Relaxed structures: BaLaTi2O6

In BaLaTi2O6, every La atom was replaced by Sc or Y. Each began in the structure of BaLaTi2O6, and the atoms and the lattice relaxed within its symmetry.

BaScTi2O6 (P4/mmm), spin-polarized, unstable to distortion according to a learned potential, relaxed in PBEsol (VASP):
{"group": "P4/mmm", "cell": {"a": 3.896, "c": 7.707}, "sites": [["Ba", "1a", 0, 0, 0], ["O", "1c", 0.5, 0.5, 0], ["O", "1d", 0.5, 0.5, 0.5], ["O", "4i", 0, 0.5, 0.2772], ["Sc", "1b", 0, 0, 0.5], ["Ti", "2h", 0.5, 0.5, 0.2602]]}

BaYTi2O6 (P4/mmm), unstable to distortion according to a learned potential, relaxed in PBEsol (VASP):
{"group": "P4/mmm", "cell": {"a": 3.915, "c": 7.771}, "sites": [["Ba", "1a", 0, 0, 0], ["O", "1c", 0.5, 0.5, 0], ["O", "1d", 0.5, 0.5, 0.5], ["O", "4i", 0, 0.5, 0.2756], ["Ti", "2h", 0.5, 0.5, 0.2572], ["Y", "1b", 0, 0, 0.5]]}

BaScTi2O6 (P4/mmm), held on the lattice of BaLaTi2O6, relaxed in r2SCAN (VASP):
{"group": "P4/mmm", "cell": {"a": 3.974, "c": 7.907}, "sites": [["Ba", "1a", 0, 0, 0], ["O", "1c", 0.5, 0.5, 0], ["O", "1d", 0.5, 0.5, 0.5], ["O", "4i", 0, 0.5, 0.2788], ["Sc", "1b", 0, 0, 0.5], ["Ti", "2h", 0.5, 0.5, 0.2629]]}

BaScTi2O6 (P4/mmm), held on the lattice of BaLaTi2O6, relaxed in PBEsol (VASP):
{"group": "P4/mmm", "cell": {"a": 3.946, "c": 7.856}, "sites": [["Ba", "1a", 0, 0, 0], ["O", "1c", 0.5, 0.5, 0], ["O", "1d", 0.5, 0.5, 0.5], ["O", "4i", 0, 0.5, 0.2779], ["Sc", "1b", 0, 0, 0.5], ["Ti", "2h", 0.5, 0.5, 0.262]]}
